Relaxed point defects in Ca2GaSe4 (P21/c)

Each is one defect in a periodic cell, named by the atoms that it adds and removes. Nearby atoms may have rearranged, and its site needn't be the most stable one. Unless it was free, the lattice is the bulk crystal's, which may come from another functional.

Se in place of one Ca atom (Ca31Ga16Se65, charge +1, atomic moments summing to 0.7 μB), loosely relaxed in r2SCAN+rVV10:
112
Lattice="0 -11.8541 0 -12.449 0 0.0115 5.0983 0 -18.8845" pbc="T T T"
Se 0.283 -1.508 -18.562
Se 0.271 -7.449 -18.515
Se 3.764 -4.622 -18.4
Se 3.506 -10.524 -18.309
Ca 3.432 -1.593 -18.162
Ca 3.246 -7.595 -18.072
Ca 0.462 -10.463 -17.914
Ca 0.397 -4.497 -17.931
Ga -5.143 -6.83 -17.067
Ga -5.146 -0.8 -17.129
Ga -2.897 -9.817 -17.041
Ga -2.908 -3.82 -16.986
Se -2.866 -7.403 -16.85
Se -2.87 -1.429 -16.921
Se -5.194 -10.335 -16.59
Se -5.203 -4.456 -16.535
Se -7.151 -7.445 -15.939
Se 2.142 -3.079 -15.932
Se -6.933 -1.665 -15.79
Se 1.941 -8.56 -15.449
Se 1.839 -6.177 -15.4
Se -1.35 -10.375 -15.302
Se 1.656 -0.857 -15.305
Se -1.414 -4.414 -15.25
Ca -7.892 -4.574 -15.144
Ca -0.802 -7.447 -14.664
Ca -1.058 -1.517 -14.584
Se -7.714 -11.68 -14.526
Se -6.771 -8.526 -13.87
Ca -3.942 -10.339 -13.678
Ca -4.027 -4.479 -13.536
Se -3.417 -7.44 -12.979
Se -3.488 -1.485 -12.984
Ca 3.085 -7.466 -12.893
Se -6.681 -5.864 -12.855
Ca 3.11 -1.56 -12.778
Se -6.702 -3.284 -12.722
Se -6.489 -11.359 -12.485
Se 2.409 -10.448 -12.508
Se 2.39 -4.481 -12.445
Se 0.399 -7.498 -11.709
Se 0.348 -1.562 -11.682
Se -1.853 -10.397 -11.45
Se -1.853 -4.479 -11.439
Ga 0.49 -9.909 -11.289
Ga -1.888 -6.862 -11.27
Ga -1.947 -0.926 -11.261
Ga 0.469 -3.946 -11.217
Ca -5.388 -1.58 -10.497
Ca -5.266 -7.391 -10.406
Ca -8.082 -4.517 -10.281
Ca -8.384 -10.484 -10.101
Se -8.311 -7.519 -9.993
Se -5.162 -10.362 -9.913
Se -8.506 -1.576 -9.857
Se -5.053 -4.471 -9.792
Se -2.432 -7.381 -9.023
Se -2.46 -1.435 -9.013
Se 0.981 -10.312 -8.946
Se 0.871 -4.399 -8.884
Ca 0.579 -7.356 -8.606
Ca 0.617 -1.428 -8.593
Ca -2.149 -10.324 -8.423
Ca -2.198 -4.376 -8.414
Ga -5.637 -10.912 -7.649
Ga -7.993 -7.893 -7.611
Ga -5.587 -4.985 -7.551
Ga -8.01 -1.972 -7.52
Se -5.668 -7.365 -7.379
Se -5.68 -1.434 -7.439
Se -7.891 -10.266 -7.077
Se -7.876 -4.358 -7.1
Se -9.954 -7.317 -6.469
Se -9.972 -1.397 -6.374
Se -4.034 -10.323 -5.996
Se -0.798 -8.585 -5.989
Se -0.818 -2.57 -5.954
Se -0.76 -0.173 -6.01
Ca -10.589 -10.286 -5.854
Se -0.758 -6.187 -5.933
Ca -10.574 -4.389 -5.862
Se -3.994 -4.4 -5.893
Ca -3.45 -7.356 -5.303
Ca -3.466 -1.379 -5.339
Ca -6.446 -10.276 -4.189
Ca -6.445 -4.376 -4.159
Se -5.874 -7.359 -3.552
Se -5.877 -1.45 -3.58
Ca 0.689 -1.375 -3.564
Se -9.078 -11.482 -3.466
Ca 0.684 -7.352 -3.531
Se -9.14 -9.082 -3.413
Se -9.084 -5.61 -3.429
Se -9.141 -3.209 -3.433
Se 0.032 -4.344 -3.019
Se 0.045 -10.274 -2.932
Se -2.006 -1.384 -2.352
Se -2.013 -7.346 -2.31
Se -4.25 -10.345 -2.109
Se -4.228 -4.42 -2.042
Ga -4.309 -7.973 -1.88
Ga -1.907 -4.972 -1.852
Ga -4.285 -2.028 -1.907
Ga -1.924 -10.865 -1.775
Ca -7.685 -1.407 -1.069
Ca -7.712 -7.335 -1.029
Ca -10.471 -10.267 -0.807
Ca -10.545 -4.364 -0.815
Se -10.821 -7.314 -0.455
Se -10.86 -1.388 -0.485
Se -7.442 -10.314 -0.409
Se -7.518 -4.394 -0.352

Se in place of one Ca atom (Ca31Ga16Se65, charge +3, atomic moments summing to 0.6 μB), relaxed in r2SCAN+rVV10:
112
Lattice="0 -11.8541 0 -12.449 0 0.0115 5.0983 0 -18.8845" pbc="T T T"
Se 0.37 -7.402 -18.595
Ca 4.106 -1.621 -18.581
Se 3.745 -10.539 -18.488
Se 0.377 -1.512 -18.373
Ca 3.534 -7.596 -18.17
Se 3.583 -4.52 -18.22
Ca 0.526 -10.235 -17.917
Ca 0.537 -4.616 -17.731
Ga -5.034 -0.806 -17.071
Ga -2.817 -9.868 -16.964
Ga -5.062 -6.861 -16.966
Se -2.781 -7.435 -16.867
Ga -2.868 -3.858 -16.934
Se -2.771 -1.46 -16.892
Se 2.003 -0.931 -16.644
Se -5.133 -10.353 -16.521
Se -5.192 -4.465 -16.506
Se -6.898 -1.775 -15.871
Se 2.215 -8.715 -15.758
Se -7.044 -7.42 -15.702
Se 1.727 -6.414 -15.4
Se -1.263 -10.395 -15.227
Ca -8.228 -4.519 -15.233
Se -1.432 -4.456 -15.151
Se 1.783 -2.727 -15.051
Se -7.883 -11.755 -14.801
Ca -0.944 -7.455 -14.545
Ca -0.985 -1.542 -14.491
Se -6.839 -8.719 -13.742
Ca -4.043 -10.385 -13.565
Ca -4.063 -4.466 -13.512
Ca 2.97 -7.578 -12.965
Se -3.534 -1.489 -12.977
Se -3.529 -7.437 -12.948
Se -6.826 -5.661 -12.928
Se -6.828 -3.249 -12.774
Se -6.785 -11.564 -12.655
Ca 3.09 -1.518 -12.657
Se 2.25 -10.501 -12.539
Se 2.26 -4.496 -12.536
Se 0.288 -7.513 -11.7
Se 0.263 -1.54 -11.663
Se -1.969 -10.383 -11.358
Se -1.956 -4.468 -11.375
Ga 0.379 -9.923 -11.262
Ga 0.364 -3.933 -11.258
Ga -1.995 -6.86 -11.219
Ga -2.037 -0.917 -11.212
Ca -5.44 -7.406 -10.488
Ca -5.452 -1.617 -10.457
Ca -8.4 -4.519 -10.15
Ca -8.573 -10.479 -10.088
Se -5.449 -10.424 -10.095
Se -8.489 -7.506 -10.011
Se -5.244 -4.486 -9.874
Se -8.625 -1.573 -9.782
Se -2.497 -7.406 -8.976
Se 0.966 -4.398 -8.966
Se -2.525 -1.449 -8.972
Se 0.943 -10.311 -8.918
Ca 0.571 -7.339 -8.611
Ca 0.632 -1.441 -8.57
Ca -2.179 -4.389 -8.372
Ca -2.062 -10.341 -8.34
Ga -5.689 -10.903 -7.754
Ga -8.063 -7.876 -7.621
Ga -5.649 -4.987 -7.61
Se -5.736 -7.376 -7.47
Ga -8.039 -1.988 -7.456
Se -5.73 -1.422 -7.416
Se -7.918 -10.242 -7.091
Se -7.912 -4.362 -7.043
Se -9.999 -7.303 -6.434
Se -9.983 -1.376 -6.291
Se -4.058 -10.307 -6.11
Se -0.774 -6.088 -5.97
Se -4.053 -4.373 -5.957
Se -0.829 -2.646 -5.987
Se -0.774 -0.247 -5.96
Se -0.814 -8.49 -5.903
Ca -10.613 -4.387 -5.857
Ca -10.605 -10.247 -5.818
Ca -3.478 -7.311 -5.485
Ca -3.478 -1.386 -5.404
Ca -6.381 -10.203 -4.233
Ca -6.373 -4.378 -4.103
Se -5.767 -7.315 -3.597
Ca 0.761 -7.301 -3.581
Ca 0.813 -1.401 -3.632
Se -8.977 -11.407 -3.495
Se -9.062 -3.263 -3.475
Se -5.778 -1.429 -3.387
Se -9.046 -9.012 -3.295
Se -9.019 -5.658 -3.296
Se 0.175 -10.269 -3.05
Se 0.136 -4.292 -2.861
Se -1.928 -1.329 -2.492
Se -1.882 -7.307 -2.276
Se -4.172 -10.31 -2.129
Ga -4.18 -7.931 -1.951
Ga -1.837 -10.795 -1.936
Se -4.148 -4.413 -1.936
Ga -1.819 -4.953 -1.752
Ga -4.087 -2.057 -1.847
Ca -7.772 -1.364 -1.137
Ca -7.526 -7.345 -1.016
Ca -10.475 -10.208 -0.779
Ca -10.339 -4.434 -0.786
Se -10.664 -1.386 -0.491
Se -7.377 -10.339 -0.344
Se -10.967 -7.307 -0.292
Se -7.349 -4.345 -0.289

Se in place of one Ca atom (Ca31Ga16Se65, charge -1, atomic moments summing to 0.6 μB), relaxed in r2SCAN+rVV10:
112
Lattice="0 -11.8541 0 -12.449 0 0.0115 5.0983 0 -18.8845" pbc="T T T"
Se 0.103 -7.429 -18.502
Se 0.087 -1.525 -18.494
Se 3.31 -10.445 -18.28
Se 3.366 -4.514 -18.307
Ca 3.07 -7.476 -17.975
Ca 3.046 -1.544 -17.963
Ca 0.273 -10.426 -17.865
Ca 0.301 -4.505 -17.849
Ga -5.482 -0.943 -17.179
Ga -5.44 -6.927 -17.074
Se -5.486 -10.403 -17.047
Ga -3.132 -9.881 -17.013
Ga -3.11 -3.88 -17.014
Se -3.135 -7.479 -16.824
Se -3.178 -1.498 -16.84
Se -5.405 -4.536 -16.675
Se -7.375 -7.528 -15.859
Se -7.367 -1.528 -15.884
Se -1.478 -10.46 -15.457
Ca -8.002 -10.451 -15.398
Se 1.754 -8.649 -15.421
Se 1.656 -6.256 -15.399
Ca -8.1 -4.499 -15.399
Se -1.529 -4.482 -15.358
Se 1.727 -2.768 -15.432
Se 1.698 -0.374 -15.375
Ca -1.004 -7.617 -14.684
Ca -1.025 -1.498 -14.714
Se -5.614 -10.455 -13.629
Ca -3.855 -4.507 -13.477
Ca 3.177 -7.433 -13.045
Se -6.615 -5.716 -13.018
Se -6.587 -3.305 -12.983
Ca 3.178 -1.592 -13.041
Se -3.319 -7.379 -12.91
Se -3.341 -1.626 -12.917
Se 2.659 -10.454 -12.469
Se -6.662 -8.726 -12.377
Se 2.625 -4.533 -12.438
Se -6.685 -0.29 -12.357
Se 0.561 -7.528 -11.756
Se 0.561 -1.553 -11.74
Se -1.65 -10.395 -11.609
Se -1.63 -4.452 -11.438
Ga -1.748 -0.9 -11.351
Ga 0.651 -9.942 -11.34
Ga -1.703 -6.828 -11.306
Ga 0.683 -3.932 -11.285
Ca -4.949 -7.495 -10.374
Ca -4.963 -1.514 -10.361
Ca -7.952 -4.498 -10.255
Ca -7.98 -10.434 -10.207
Se -8.283 -7.417 -9.954
Se -4.913 -4.478 -9.851
Se -8.318 -1.584 -9.93
Se -4.804 -10.401 -9.744
Se -2.181 -1.437 -9.055
Se 1.13 -10.312 -8.968
Se -2.184 -7.356 -9.028
Se 1.093 -4.378 -8.933
Ca 0.828 -7.351 -8.713
Ca 0.831 -1.411 -8.687
Ca -1.976 -10.32 -8.513
Ca -1.966 -4.378 -8.414
Ga -7.825 -7.873 -7.626
Ga -5.423 -4.987 -7.589
Ga -7.838 -1.969 -7.602
Ga -5.402 -10.903 -7.538
Se -5.49 -7.367 -7.385
Se -5.509 -1.441 -7.364
Se -7.71 -10.257 -7.121
Se -7.715 -4.355 -7.125
Se -9.795 -7.312 -6.5
Se -9.796 -1.404 -6.453
Ca -10.472 -10.287 -6.013
Se -0.675 -8.552 -5.981
Se -0.626 -6.147 -5.96
Ca -10.468 -4.386 -5.975
Se -0.694 -2.629 -5.964
Se -0.639 -0.223 -5.994
Se -3.9 -4.405 -5.869
Se -3.896 -10.334 -5.799
Ca -3.342 -7.352 -5.239
Ca -3.354 -1.406 -5.231
Ca -6.44 -10.291 -4.154
Ca -6.455 -4.386 -4.183
Se -9.141 -11.489 -3.573
Se -5.898 -7.368 -3.571
Se -5.918 -1.448 -3.562
Se -9.183 -9.088 -3.525
Ca 0.607 -7.338 -3.486
Se -9.138 -5.628 -3.462
Se -9.18 -3.231 -3.521
Ca 0.6 -1.415 -3.509
Se -0.097 -10.286 -2.98
Se -0.063 -4.36 -2.957
Se -2.094 -7.321 -2.233
Se -2.1 -1.394 -2.223
Se -4.332 -10.347 -2.023
Se -4.338 -4.42 -2.029
Ga -2 -10.854 -1.754
Ga -4.393 -7.968 -1.843
Ga -2 -4.928 -1.779
Ga -4.4 -2.039 -1.839
Ca -10.464 -10.332 -1.035
Ca -7.799 -7.36 -0.973
Ca -7.79 -1.427 -0.995
Ca -10.545 -4.418 -0.868
Se -10.838 -1.479 -0.63
Se -10.864 -7.358 -0.547
Se -7.547 -10.334 -0.415
Se -7.583 -4.41 -0.367

Se in place of one Ga atom (Ca32Ga15Se65, charge +1), relaxed in r2SCAN+rVV10:
112
Lattice="0 -11.8541 0 -12.449 0 0.0115 5.0983 0 -18.8845" pbc="T T T"
Se 0.206 -1.488 -18.46
Se 0.23 -7.423 -18.396
Se 3.625 -4.482 -18.442
Se 3.499 -10.415 -18.311
Ca 3.192 -1.537 -18.054
Ca 3.26 -7.433 -17.997
Ca 0.465 -10.407 -17.803
Ca 0.476 -4.479 -17.838
Ga -5.367 -1.005 -17.118
Ga -2.959 -9.818 -17.029
Ga -5.36 -6.907 -17.025
Ga -2.956 -3.882 -17.018
Se -3.031 -7.439 -16.812
Se -3.04 -1.503 -16.827
Se -5.252 -10.471 -16.628
Se -5.251 -4.511 -16.633
Se -7.319 -1.565 -15.975
Se -7.282 -7.506 -15.833
Se 1.864 -2.791 -15.453
Ca -7.968 -10.488 -15.363
Se 1.83 -6.174 -15.428
Ca -7.954 -4.461 -15.431
Se -1.402 -10.405 -15.329
Se 1.863 -8.58 -15.333
Se -1.428 -4.476 -15.306
Se 1.806 -0.389 -15.322
Ca -0.863 -7.446 -14.711
Ca -0.864 -1.573 -14.697
Ca -3.907 -10.485 -13.646
Ca -3.925 -4.47 -13.625
Se -6.62 -5.587 -13.069
Se -6.562 -9.344 -12.986
Se -3.38 -7.438 -13.006
Se -3.344 -1.532 -12.997
Se -6.647 -11.741 -12.861
Ca 3.235 -7.407 -12.918
Ca 3.153 -1.579 -12.902
Se -6.601 -3.195 -12.824
Se 2.47 -10.457 -12.45
Se 2.495 -4.505 -12.34
Se 0.366 -7.513 -11.787
Se 0.446 -1.572 -11.649
Se -1.817 -10.393 -11.437
Se -1.778 -4.474 -11.449
Ga 0.522 -9.898 -11.272
Ga -1.85 -0.926 -11.27
Ga -1.903 -6.857 -11.226
Ga 0.549 -3.956 -11.181
Ca -5.355 -7.502 -10.641
Ca -5.279 -1.543 -10.43
Ca -8.028 -10.346 -10.344
Ca -7.965 -4.511 -10.296
Se -8.227 -7.436 -10.105
Se -8.365 -1.516 -9.867
Se -5.077 -10.462 -9.756
Se -5.037 -4.497 -9.809
Ca 1.639 -7.313 -9.127
Se -2.722 -7.386 -9.045
Se -2.414 -1.443 -9.029
Se 0.903 -10.195 -8.887
Se 0.869 -4.385 -8.798
Ca 0.637 -1.352 -8.584
Ca -2.232 -4.348 -8.48
Ca -2.208 -10.306 -8.384
Ga -5.566 -5.08 -7.577
Ga -7.978 -2.106 -7.568
Ga -5.675 -11.044 -7.538
Se -5.436 -7.524 -7.52
Se -5.656 -1.558 -7.339
Se -7.999 -10.197 -7.223
Se -0.402 -6.873 -7.079
Se -7.873 -4.512 -7.105
Se -9.883 -1.336 -6.407
Se -7.357 -8.142 -6.229
Se -10.584 -7.037 -6.197
Se -0.78 -0.169 -6.055
Ca -10.732 -10.281 -5.871
Se -3.947 -4.523 -5.896
Se -0.821 -2.563 -5.895
Se -4.17 -10.402 -5.83
Se -1.066 -8.789 -5.841
Ca -10.598 -4.151 -5.798
Ca -3.575 -7.445 -5.169
Ca -3.472 -1.416 -5.227
Ca -6.413 -4.337 -4.103
Ca -6.463 -10.2 -4.021
Se -9.132 -11.385 -3.579
Se -9.188 -8.992 -3.471
Se -9.107 -3.216 -3.46
Se -5.91 -1.409 -3.486
Ca 0.641 -1.369 -3.518
Ca 0.686 -7.393 -3.414
Se -5.875 -7.297 -3.371
Se -9.016 -5.611 -3.385
Se 0.023 -4.476 -3.167
Se 0.035 -10.282 -2.941
Se -2.042 -7.309 -2.268
Se -2.041 -1.368 -2.267
Se -4.248 -10.318 -1.996
Se -4.24 -4.381 -2.027
Ga -1.909 -4.918 -1.878
Ga -1.922 -10.837 -1.772
Ga -4.332 -2.003 -1.814
Ga -4.296 -7.945 -1.731
Ca -7.708 -1.429 -0.962
Ca -7.733 -7.305 -0.931
Ca -10.542 -4.396 -0.877
Ca -10.475 -10.302 -0.815
Se -10.739 -1.415 -0.607
Se -10.815 -7.348 -0.49
Se -7.486 -10.317 -0.402
Se -7.481 -4.394 -0.368

Se in place of one Ga atom (Ca32Ga15Se65, charge +3), relaxed in r2SCAN+rVV10:
112
Lattice="0 -11.8541 0 -12.449 0 0.0115 5.0983 0 -18.8845" pbc="T T T"
Se 0.199 -1.493 -18.457
Se 0.159 -7.414 -18.416
Se 3.583 -4.483 -18.423
Se 3.567 -10.438 -18.333
Ca 3.278 -7.465 -18.032
Ca 3.252 -1.532 -18.024
Ca 0.419 -10.416 -17.852
Ca 0.438 -4.478 -17.89
Ga -2.982 -3.891 -17.051
Ga -3.015 -9.845 -17.033
Ga -5.392 -6.898 -16.99
Ga -5.394 -1.039 -17.005
Se -3.084 -7.458 -16.847
Se -3.055 -1.51 -16.831
Se -5.306 -10.495 -16.551
Se -5.26 -4.524 -16.546
Se -7.3 -1.667 -15.761
Se -7.309 -7.426 -15.738
Se 1.807 -8.677 -15.54
Se 1.733 -6.272 -15.455
Ca -8.105 -4.52 -15.532
Ca -8.018 -10.486 -15.365
Se -1.394 -4.481 -15.377
Se 1.803 -2.725 -15.411
Se 1.785 -0.326 -15.412
Se -1.467 -10.426 -15.328
Ca -0.936 -7.495 -14.825
Ca -0.896 -1.544 -14.734
Ca -3.955 -10.494 -13.662
Ca -3.765 -4.497 -13.682
Ca 2.957 -7.573 -13.12
Se -6.614 -9.36 -12.974
Se -3.451 -7.4 -13.006
Se -3.461 -1.571 -12.982
Ca 3.119 -1.519 -12.988
Se -6.641 -4.107 -12.934
Se -6.667 -11.743 -12.847
Se 2.477 -10.446 -12.42
Se -6.977 -6.411 -12.364
Se 2.513 -4.517 -12.405
Se 0.287 -7.571 -11.976
Se 0.416 -1.527 -11.763
Se -1.871 -10.421 -11.467
Se -1.769 -4.452 -11.44
Ga 0.462 -9.95 -11.327
Ga -1.903 -6.829 -11.284
Ga 0.552 -3.907 -11.312
Ga -1.892 -0.954 -11.3
Ca -7.951 -10.35 -10.369
Ca -5.045 -7.54 -10.414
Ca -5.175 -1.517 -10.354
Se -8.102 -7.252 -10.171
Ca -8.23 -4.344 -10.024
Se -8.212 -1.471 -9.927
Se -5 -10.427 -9.756
Se -5.051 -4.476 -9.798
Ca 1.285 -7.233 -9.293
Se 0.9 -10.153 -8.95
Se -2.433 -7.347 -9.023
Se -2.362 -1.421 -9.031
Se 1.093 -4.267 -8.948
Ca 0.667 -1.308 -8.643
Ca -2.135 -4.315 -8.464
Ca -2.107 -10.276 -8.362
Ga -7.867 -1.989 -7.553
Ga -5.527 -10.968 -7.511
Ga -5.468 -4.98 -7.537
Se -5.342 -7.439 -7.427
Se -5.547 -1.478 -7.326
Se -7.895 -10.201 -7.245
Se -7.751 -4.379 -6.995
Se 0.011 -6.546 -6.771
Se -10.063 -7.121 -6.647
Se -9.833 -1.299 -6.495
Se -7.328 -8.096 -6.286
Se -0.744 -2.564 -5.981
Se -0.71 -0.167 -6.045
Ca -10.661 -10.25 -5.91
Se -3.83 -4.491 -5.869
Se -4.031 -10.33 -5.797
Ca -10.531 -4.203 -5.841
Se -0.806 -8.499 -5.685
Ca -3.389 -1.407 -5.177
Ca -3.481 -7.388 -5.05
Ca -6.452 -4.312 -4.078
Ca -6.457 -10.226 -4.008
Se -9.167 -11.402 -3.536
Se -9.217 -9.004 -3.521
Se -5.928 -1.398 -3.511
Ca 0.618 -1.385 -3.511
Se -5.904 -7.287 -3.396
Se -9.143 -5.586 -3.449
Se -9.192 -3.183 -3.434
Ca 0.667 -7.357 -3.328
Se -0.045 -4.44 -3.136
Se -0.02 -10.278 -2.975
Se -2.071 -1.38 -2.279
Se -2.074 -7.306 -2.224
Se -4.274 -10.308 -1.978
Se -4.291 -4.369 -2.024
Ga -1.97 -4.903 -1.872
Ga -1.948 -10.852 -1.787
Ga -4.373 -1.987 -1.816
Ga -4.347 -7.93 -1.732
Ca -7.815 -7.325 -0.976
Ca -7.794 -1.423 -0.978
Ca -10.65 -4.381 -0.824
Ca -10.637 -10.327 -0.748
Se -10.917 -1.427 -0.478
Se -7.599 -10.33 -0.408
Se -10.945 -7.351 -0.434
Se -7.569 -4.402 -0.409

Se in place of one Ga atom (Ca32Ga15Se65, charge -1), relaxed in r2SCAN+rVV10:
112
Lattice="0 -11.8541 0 -12.449 0 0.0115 5.0983 0 -18.8845" pbc="T T T"
Se 0.195 -7.441 -18.453
Se 0.199 -1.524 -18.49
Se 3.555 -10.444 -18.388
Se 3.518 -4.498 -18.334
Ca 3.199 -1.532 -18.083
Ca 3.246 -7.477 -18.016
Ca 0.461 -10.428 -17.851
Ca 0.459 -4.512 -17.847
Ga -5.377 -1.024 -17.072
Ga -2.985 -9.84 -17.002
Ga -5.385 -6.934 -17.016
Ga -2.972 -3.904 -17.023
Se -3.047 -7.454 -16.834
Se -3.039 -1.524 -16.832
Se -5.274 -10.491 -16.579
Se -5.259 -4.542 -16.569
Se -7.351 -1.571 -15.94
Se -7.317 -7.509 -15.829
Se 1.861 -8.698 -15.48
Se 1.779 -0.316 -15.454
Se 1.8 -6.299 -15.403
Se 1.826 -2.716 -15.393
Ca -7.984 -10.477 -15.317
Se -1.439 -10.426 -15.303
Ca -7.982 -4.488 -15.342
Se -1.422 -4.497 -15.33
Ca -0.877 -7.506 -14.76
Ca -0.871 -1.561 -14.691
Ca -3.926 -10.472 -13.597
Ca -3.917 -4.495 -13.588
Se -3.401 -7.45 -12.995
Se -6.6 -5.613 -12.958
Se -3.355 -1.535 -12.997
Se -6.555 -9.317 -12.949
Ca 3.272 -7.484 -12.949
Se -6.571 -3.217 -12.871
Ca 3.201 -1.553 -12.945
Se -6.618 -11.714 -12.819
Se 2.537 -4.507 -12.471
Se 2.566 -10.504 -12.439
Se 0.47 -7.583 -12.01
Se 0.458 -1.569 -11.758
Se -1.743 -4.501 -11.485
Se -1.798 -10.435 -11.438
Ga 0.556 -9.943 -11.357
Ga -1.774 -6.897 -11.357
Ga 0.579 -3.957 -11.312
Ga -1.842 -0.97 -11.268
Ca -5.403 -7.447 -10.494
Ca -5.303 -1.512 -10.396
Ca -8.076 -4.563 -10.232
Ca -8.186 -10.334 -10.116
Se -8.445 -7.441 -10.123
Se -8.398 -1.547 -9.875
Se -5.084 -10.381 -9.777
Se -5.013 -4.451 -9.823
Se -2.008 -7.388 -9.099
Ca 1.169 -7.335 -9.064
Se 1.034 -10.312 -8.99
Se 1.032 -4.359 -8.954
Se -2.367 -1.477 -9.028
Ca 0.71 -1.408 -8.643
Ca -2.087 -10.257 -8.386
Ca -2.057 -4.472 -8.408
Ga -5.473 -5.099 -7.587
Ga -7.978 -2.05 -7.555
Ga -5.586 -10.797 -7.512
Se -5.194 -7.442 -7.53
Se -5.707 -1.349 -7.334
Se -7.816 -4.463 -7.084
Se -7.877 -10.053 -6.914
Se -7.833 -7.654 -6.637
Se -10.272 -7.43 -6.353
Se -9.898 -1.374 -6.399
Se -0.782 -2.633 -5.96
Se -0.744 -0.231 -6.024
Se -0.957 -8.56 -5.91
Se -0.856 -6.143 -5.933
Ca -10.62 -4.451 -5.898
Se -4.024 -4.319 -5.863
Se -4.009 -10.354 -5.812
Ca -10.707 -10.296 -5.819
Ca -3.467 -1.412 -5.28
Ca -3.475 -7.278 -5.211
Ca -6.466 -4.377 -4.161
Ca -6.488 -10.222 -4.118
Ca 0.623 -7.349 -3.597
Se -9.116 -11.477 -3.484
Se -5.892 -7.348 -3.472
Se -9.172 -3.25 -3.518
Se -5.933 -1.437 -3.508
Ca 0.65 -1.438 -3.54
Se -9.11 -5.648 -3.426
Se -9.19 -9.086 -3.297
Se 0.024 -10.304 -2.992
Se 0.02 -4.358 -2.969
Se -2.071 -1.383 -2.319
Se -2.026 -7.33 -2.206
Se -4.286 -10.332 -2.012
Se -4.263 -4.421 -2.029
Ga -4.356 -2.041 -1.851
Ga -1.952 -10.847 -1.85
Ga -4.325 -7.947 -1.805
Ga -1.927 -4.937 -1.8
Ca -7.765 -7.371 -0.977
Ca -7.759 -1.429 -1.009
Ca -10.552 -10.303 -0.801
Ca -10.516 -4.41 -0.823
Se -10.875 -7.342 -0.471
Se -10.797 -1.433 -0.547
Se -7.506 -10.363 -0.351
Se -7.512 -4.42 -0.382

Se in place of one Ga atom (Ca32Ga15Se65, charge -3), relaxed in r2SCAN+rVV10:
112
Lattice="0 -11.8541 0 -12.449 0 0.0115 5.0983 0 -18.8845" pbc="T T T"
Se 0.165 -7.439 -18.518
Se 0.172 -1.521 -18.481
Se 3.498 -10.451 -18.347
Se 3.442 -4.511 -18.267
Ca 3.19 -7.483 -18.047
Ca 3.147 -1.539 -18.024
Ca 0.439 -10.433 -17.846
Ca 0.425 -4.509 -17.835
Ga -5.402 -6.95 -17.068
Ga -5.399 -1.015 -17.129
Ga -3.002 -9.846 -17.016
Ga -2.993 -3.9 -17.007
Se -3.05 -7.458 -16.873
Se -3.058 -1.521 -16.843
Se -5.299 -10.473 -16.635
Se -5.281 -4.562 -16.576
Se -7.341 -1.588 -15.975
Se -7.363 -7.516 -15.922
Se 1.812 -8.713 -15.504
Se 1.745 -6.308 -15.431
Se 1.845 -2.708 -15.366
Se 1.791 -0.306 -15.413
Se -1.482 -10.434 -15.308
Se -1.448 -4.494 -15.327
Ca -7.896 -10.464 -15.131
Ca -7.894 -4.515 -15.096
Ca -0.882 -7.52 -14.745
Ca -0.86 -1.563 -14.674
Ca -4.07 -10.426 -13.493
Ca -4.082 -4.514 -13.493
Ca 3.201 -7.505 -13.092
Se -3.313 -7.443 -13.088
Se -3.329 -1.52 -13.032
Ca 3.36 -1.558 -12.933
Se -6.623 -11.768 -12.808
Se -6.588 -3.17 -12.811
Se -6.634 -8.864 -12.722
Se -6.667 -6.132 -12.707
Se 2.565 -4.563 -12.484
Se 2.563 -10.442 -12.432
Se 0.545 -7.527 -11.798
Se 0.507 -1.541 -11.764
Se -1.725 -4.464 -11.562
Se -1.774 -10.413 -11.471
Ga -1.738 -6.841 -11.422
Ga 0.576 -9.914 -11.294
Ga 0.612 -3.925 -11.343
Ga -1.805 -0.943 -11.31
Ca -5.306 -1.531 -10.599
Ca -5.114 -7.465 -10.471
Ca -7.845 -10.439 -10.423
Ca -7.84 -4.483 -10.433
Se -8.325 -1.547 -9.922
Se -4.922 -4.431 -9.795
Se -4.955 -10.422 -9.746
Se -8.09 -7.473 -9.677
Se -2.381 -7.376 -9.231
Se -2.426 -1.462 -9.088
Se 0.941 -10.332 -8.963
Se 0.979 -4.406 -9.024
Ca 0.371 -7.358 -8.631
Ca -2.104 -4.379 -8.448
Ca 0.495 -1.466 -8.445
Ca -2.069 -10.33 -8.25
Ga -5.443 -5.093 -7.576
Ga -7.962 -2.049 -7.617
Ga -5.573 -10.833 -7.509
Se -5.164 -7.44 -7.457
Se -7.969 -7.655 -7.269
Se -5.695 -1.373 -7.324
Se -7.798 -4.477 -7.156
Se -7.91 -10.089 -7.016
Se -10.276 -7.441 -6.519
Se -9.865 -1.383 -6.423
Se -0.855 -8.646 -6.079
Se -0.767 -5.704 -6.082
Se -0.763 -3.039 -6.06
Se -0.768 -0.141 -6.064
Ca -10.579 -4.398 -6.029
Ca 1.551 -10.316 -5.931
Se -4.043 -10.362 -5.78
Se -4.071 -4.314 -5.812
Ca -3.31 -1.437 -5.365
Ca -3.257 -7.235 -5.284
Ca -6.481 -4.369 -4.156
Ca -6.447 -10.262 -4.078
Ca 0.522 -7.304 -3.752
Ca 0.529 -1.478 -3.76
Se -9.131 -11.39 -3.642
Se -5.867 -7.351 -3.57
Se -9.195 -3.286 -3.556
Se -9.137 -5.69 -3.502
Se -5.937 -1.434 -3.502
Se -9.205 -9.003 -3.358
Se 0.023 -10.276 -2.962
Se 0.014 -4.356 -2.877
Se -2.065 -1.39 -2.269
Se -2.04 -7.302 -2.238
Se -4.272 -10.338 -2.007
Se -4.283 -4.411 -2.013
Ga -4.335 -7.954 -1.872
Ga -4.358 -2.031 -1.851
Ga -1.921 -10.847 -1.812
Ga -1.941 -4.905 -1.734
Ca -7.776 -7.368 -1.032
Ca -7.747 -1.434 -1.011
Ca -10.511 -10.282 -0.864
Ca -10.483 -4.393 -0.831
Se -10.744 -1.405 -0.617
Se -10.841 -7.326 -0.526
Se -7.506 -10.363 -0.384
Se -7.521 -4.42 -0.382
